Relaxed point defects in NbZr16Hf3N40Zn19 (Cm)

Each is one defect in a periodic cell, named by the atoms that it adds and removes. Nearby atoms may have rearranged, and its site needn't be the most stable one. Unless it was free, the lattice is the bulk crystal's, which may come from another functional.

One interstitial H atom (HHf3N40NbZn19Zr16), relaxed in r2SCAN with the lattice free:
80
Lattice="-5.9597 -8.1562 -0.006 -5.9902 8.1785 0.003 5.3497 -0.0155 -10.0036" pbc="T T T"
N -5.727 0.006 -9.683
N 0.279 -4.943 -9.575
N 0.262 -1.64 -9.557
N 0.23 4.882 -9.554
N 0.207 1.623 -9.541
Zr -1.047 -6.538 -9.178
Zr -1.097 -0.068 -9.189
Zr -1.072 3.267 -9.179
Zr -1.061 6.532 -9.161
Zr -1.031 -3.276 -9.144
H -3.599 1.059 -9.087
N -2.775 1.677 -9.052
N -2.685 -4.936 -8.998
N -2.606 -1.724 -9.009
N 3.279 -0.016 -8.971
N -2.704 4.93 -8.993
Zn -4.012 -3.239 -8.665
Zn 1.955 -1.626 -8.631
Zn 1.921 1.624 -8.635
Zn -4.059 3.375 -8.597
N -1.084 -6.554 -7.05
N -1.133 0.002 -7.07
N -1.125 3.251 -7.062
N -1.097 -3.27 -7.038
N -1.108 6.556 -7.041
Zr -2.381 -4.9 -6.668
Zr -2.503 -1.606 -6.747
Hf 3.555 -0.01 -6.685
Zr -2.462 1.599 -6.638
Zr -2.392 4.894 -6.642
N -4.061 -3.274 -6.497
N 1.935 -1.631 -6.484
N 1.923 1.604 -6.494
N -4.06 3.282 -6.475
N -4.016 0.017 -6.359
Zn 0.57 -0.016 -6.161
Zn 0.584 3.258 -6.153
Zn 0.596 -3.264 -6.122
Zn -5.367 -1.574 -6.134
Zn -5.371 1.598 -6.133
N -2.438 -1.665 -4.557
N -8.41 0.017 -4.564
N -2.45 -4.903 -4.545
N -2.44 1.669 -4.529
N -2.464 4.905 -4.53
Zr -3.772 -6.55 -4.208
Hf -3.751 -3.271 -4.198
Zr -3.693 -0.019 -4.161
Hf -3.782 3.271 -4.171
Zr -3.773 6.559 -4.185
N -5.374 -4.902 -4.007
N -5.376 -1.644 -3.982
N 0.58 -0.013 -4.011
N -5.388 1.662 -3.969
N -5.389 4.904 -3.981
Zn -6.713 -3.269 -3.638
Zn -0.738 -1.611 -3.648
Zn -6.702 0.011 -3.646
Zn -0.735 1.604 -3.626
Zn -6.73 3.267 -3.645
N -3.765 -3.281 -2.075
N -3.778 3.29 -2.056
N -3.801 -6.617 -2.034
N -3.77 0 -2.004
N -3.826 6.614 -2.01
Zr -5.1 -4.903 -1.687
Zr -5.077 -1.646 -1.695
Zr -5.059 1.625 -1.666
Zr -5.128 4.908 -1.693
Nb -11.007 0.012 -1.567
N -6.712 -3.284 -1.506
N -0.716 -1.603 -1.502
N -6.734 0.006 -1.499
N -0.722 1.595 -1.503
N -6.742 3.3 -1.494
Zn -8.022 1.665 -1.228
Zn -2.087 -3.253 -1.127
Zn -8.069 -1.622 -1.087
Zn -2.052 -0.001 -1.126
Zn -2.092 3.287 -1.113
